Crystal record: SiGeCO2 (C2221)

SiGeCO2 was derived from Ge2CO2 (I-4m2; itself a randomly generated crystal) by replacing 50% of the Ge by Si in an ordered pattern.

How was it computed?
VASP relaxed the cell in PBE+D3(BJ), with PBE PAW potentials (C, O, Si, Ge_d), a 520 eV cutoff, Gaussian smearing of 0.02 eV. That geometry also served for the hybrid HSE06@PBE (GPAW). A copy was also relaxed with the machine-learned potential MACE-MPA-0+D3(BJ).

Computing times, on virtual CPUs of a shared server
Method | k-points | One run
PBE+D3(BJ) (VASP) | 6×6×6 | not given
rSCAN (GPAW) | 6×6×6 | 7.7 min on 2 CPUs
HSE06@PBE (GPAW) | 3×3×3 | 97 s on 2 CPUs
MACE-MPA-0+D3(BJ) | n/a | under 1 s on 1 CPU
One run is the wall time to compute the 10-atom cell from scratch, at fixed geometry with those k-points, plus any analysis of its bands, orbitals and charges, which differs between methods.

The formation energy's elemental references include diamond-cubic C.

Where are the atoms?
data_SiGeCO2
_symmetry_space_group_name_H-M 'C2221'
_symmetry_Int_Tables_number 20
_cell_length_a 4.302
_cell_length_b 12.314
_cell_length_c 4.306
_cell_angle_alpha 90
_cell_angle_beta 90
_cell_angle_gamma 90
loop_
_atom_site_label
_atom_site_fract_x
_atom_site_fract_y
_atom_site_fract_z
C1 0.265 0 0
O1 0.2639 0.1618 0.4806
Ge1 0 0.0914 0.75
Si1 0 0.5908 0.25

What is known of its stability?
At 0 K, PBE+D3(BJ) finds no imaginary vibration at the zone centre. Its PBE+D3(BJ) energy of mixing from Ge2CO2 and Si2CO2 in the I-4m2 structure is −10 meV/atom.

What does the calculation predict?
Band gap (eV): PBE+D3(BJ) gives 2.12, HSE06@PBE gives 3.43
Formation energy (eV/atom): PBE+D3(BJ) gives −1.165, MACE-MPA-0+D3(BJ) gives −1.239
Volume per atom (Å³): PBE+D3(BJ) gives 11.41, MACE-MPA-0+D3(BJ) gives 12.41
Mean static permittivity: PBE+D3(BJ) gives 7.9

In PBE+D3(BJ) the gap is direct in this ordered cell; the valence edge is mainly O p and C p.